Relaxed structures: Fm-3m Ag(111) on Fm-3m Na2Te(111)

3 cells of Ag(111) on 1 of Na2Te(111), with [11-2] along [10-1]; the film is strained by +2.1% and +2.1% in the plane and −1.5% along its normal. The learned potential PET-MAD placed the film on the substrate, for up to three pairs of terminations. DFT then relaxed up to 6 Å on each side of the interface, with the rest of the substrate held and the rest of the film rigid, and the same atoms of each slab alone.

The interface (Ag15Na10Te5), relaxed in r2SCAN+rVV10:
30
Lattice="5.1078 0 0 -2.5539 4.4234 0 0 0 43.2" pbc="T T F"
Na 2.556 1.477 6.686
Te 0.004 2.951 7.555
Na 0.007 0.006 8.655
Na -0.004 2.945 10.718
Te 0 0 11.766
Na 2.554 1.474 12.809
Na 0 0 14.894
Te 2.554 1.474 15.937
Na 0 2.949 16.98
Na 2.554 1.474 19.065
Te 0 2.949 20.107
Na 0.001 0.001 21.105
Na -0.001 2.961 23.205
Te -0.001 0.011 24.225
Na 2.549 1.491 24.92
Ag -1.674 3.18 27.349
Ag 3.436 0.19 27.411
Ag 0.846 1.693 27.403
Ag 0.032 0.222 29.698
Ag 2.583 1.715 29.652
Ag 0.018 3.177 29.677
Ag 1.728 0.229 31.98
Ag -0.826 1.703 31.98
Ag 1.728 3.178 31.98
Ag 3.432 0.224 34.298
Ag 0.878 1.698 34.298
Ag -1.676 3.173 34.298
Ag 0.027 0.228 36.617
Ag 2.581 1.702 36.617
Ag 0.027 3.177 36.617

The strained slab of Fm-3m Ag(111) alone (Ag15), relaxed in r2SCAN+rVV10:
15
Lattice="5.1078 0 0 -2.5539 4.4234 0 0 0 22.4" pbc="T T F"
Ag 3.422 0.222 6.572
Ag 0.865 1.698 6.572
Ag -1.688 3.173 6.574
Ag 0.022 0.223 8.888
Ag 2.572 1.699 8.887
Ag 0.022 3.173 8.887
Ag 1.726 0.226 11.192
Ag -0.828 1.7 11.192
Ag 1.726 3.175 11.192
Ag 3.43 0.22 13.51
Ag 0.876 1.695 13.51
Ag -1.678 3.169 13.51
Ag 0.025 0.224 15.828
Ag 2.579 1.699 15.828
Ag 0.025 3.173 15.828
